Relaxed point defects in Ba3AuO4 (Pmma)

Each is one defect in a periodic cell, named by the atoms that it adds and removes. Nearby atoms may have rearranged, and its site needn't be the most stable one. Unless it was free, the lattice is the bulk crystal's, which may come from another functional.

One O vacancy (Au8Ba24O31), relaxed in r2SCAN:
63
Lattice="0 9.2464 -5.8293 0 18.4927 0 11.4015 0 0" pbc="T T T"
O 11.387 16.457 -5.805
Au 11.385 18.493 -5.811
O 11.387 20.529 -5.805
Au 0.192 9.246 -5.569
O 0.158 11.303 -5.604
O 0.158 25.682 -5.604
Ba 2.886 11.224 -5.536
O 2.877 13.904 -5.486
Ba 2.83 16.589 -5.534
Ba 2.83 20.397 -5.534
O 2.877 23.082 -5.486
Ba 2.886 25.762 -5.536
O 4.388 9.246 -4.329
O 1.283 18.493 -4.303
O 4.401 18.493 -4.343
O 8.538 7.194 -3.451
Au 8.548 9.246 -3.543
O 8.538 11.299 -3.451
O 8.522 16.429 -3.458
Au 8.547 18.493 -3.536
O 8.522 20.556 -3.458
Ba 8.553 13.88 -3.103
Ba 8.553 23.106 -3.103
Ba 5.717 7.34 -2.962
Ba 5.717 11.153 -2.962
Ba 11.341 7.286 -2.874
Ba 11.341 11.207 -2.874
Ba 0.008 16.64 -2.853
Ba 5.716 16.597 -2.943
Ba 0.008 20.346 -2.853
Ba 5.716 20.388 -2.943
Ba 2.849 4.617 -2.753
O 5.698 4.632 -2.815
Ba 2.849 13.876 -2.753
O 5.698 13.861 -2.815
O 11.364 4.621 -2.75
O 11.364 13.872 -2.75
O 2.732 7.21 -2.514
Au 2.691 9.246 -2.464
O 2.732 11.282 -2.514
O 2.871 16.44 -2.402
O 2.871 20.545 -2.402
Au 2.876 18.493 -2.302
O 6.945 9.246 -1.572
O 10.128 18.493 -1.617
O 10.101 9.246 -1.504
O 6.976 18.493 -1.528
Ba 8.629 1.852 -0.366
O 8.559 4.614 -0.354
O 8.559 13.879 -0.354
Ba 8.629 16.64 -0.366
Ba 8.532 7.35 -0.329
Ba 8.532 11.142 -0.329
Ba 5.762 4.621 -0.072
O 5.667 7.211 -0.054
O 5.667 11.282 -0.054
Ba 5.762 13.872 -0.072
O 5.716 2.037 -0.019
Ba 11.365 4.625 -0.013
Au 5.668 9.246 -0.048
Ba 11.365 13.868 -0.013
O 5.716 16.456 -0.019
Au 5.695 18.493 -0.014
